Relaxed point defects in Y4C5 (Pbam)

Each is one defect in a periodic cell, named by the atoms that it adds and removes. Nearby atoms may have rearranged, and its site needn't be the most stable one. Unless it was free, the lattice is the bulk crystal's, which may come from another functional.

Se in place of one C atom (C39SeY32), relaxed in r2SCAN:
72
Lattice="-6.5918 0 7.3465 0 0 -14.6931 0 -11.9634 0" pbc="T T T"
C -0.778 -7.824 -12.859
C -0.914 -9.152 -12.817
Y -1.67 -11.438 -12.676
Y -2.581 -8.322 -11.018
Y -0.705 -2.351 -11.011
C -3.793 -10.073 -9.179
C -0.868 -9.114 -9.176
C -4.237 -8.821 -9.178
C -0.773 -7.791 -9.185
Y -1.742 -5.466 -9.184
C -2.41 -3.139 -9.196
C -2.472 -1.81 -9.191
Y -1.53 -11.445 -9.148
Se -6.464 -11.954 -7.345
Y -5.914 -9.331 -7.345
Y -2.571 -8.31 -7.346
C -3.383 -5.944 -7.345
Y -3.978 -3.612 -7.345
Y -0.713 -2.353 -7.345
Y -1.53 -11.446 -5.543
C -3.794 -10.073 -5.511
C -0.869 -9.116 -5.514
C -4.237 -8.821 -5.513
C -0.773 -7.793 -5.506
Y -4.944 -6.491 -5.499
Y -1.741 -5.466 -5.507
C -6.099 -4.1 -5.499
C -2.41 -3.14 -5.494
C -5.611 -2.862 -5.483
C -2.473 -1.811 -5.499
Y -4.77 -0.585 -5.289
Y -5.872 -9.623 -3.669
Y -2.581 -8.322 -3.673
C -3.388 -5.968 -3.668
Y -3.998 -3.654 -3.655
Y -0.704 -2.352 -3.679
C -6.481 -11.953 -3.646
Y -1.67 -11.438 -2.014
C -0.914 -9.152 -1.873
C -3.796 -10.071 -1.849
C -4.257 -8.829 -1.843
C -0.778 -7.824 -1.831
Y -4.963 -6.522 -1.835
Y -1.744 -5.494 -1.833
C -6.113 -4.104 -1.836
C -2.419 -3.163 -1.823
C -5.648 -2.865 -1.825
C -2.528 -1.836 -1.827
Y -4.939 -0.548 -1.797
C -6.487 -11.944 0.001
Y -5.873 -9.615 0.001
Y -2.613 -8.349 0.001
C -3.406 -5.989 0.001
Y -4.021 -3.666 0.001
Y -0.721 -2.572 0.001
C -4.257 -8.828 1.846
Y -4.964 -6.522 1.837
Y -1.744 -5.494 1.835
C -6.113 -4.104 1.838
C -2.419 -3.163 1.826
C -5.648 -2.865 1.828
C -2.528 -1.835 1.83
Y -4.939 -0.548 1.799
C -3.797 -10.07 1.851
C -6.481 -11.954 3.649
Y -5.873 -9.624 3.671
C -3.388 -5.967 3.67
Y -3.998 -3.654 3.657
Y -4.77 -0.585 5.291
Y -4.944 -6.492 5.501
C -6.099 -4.101 5.502
C -5.611 -2.863 5.486
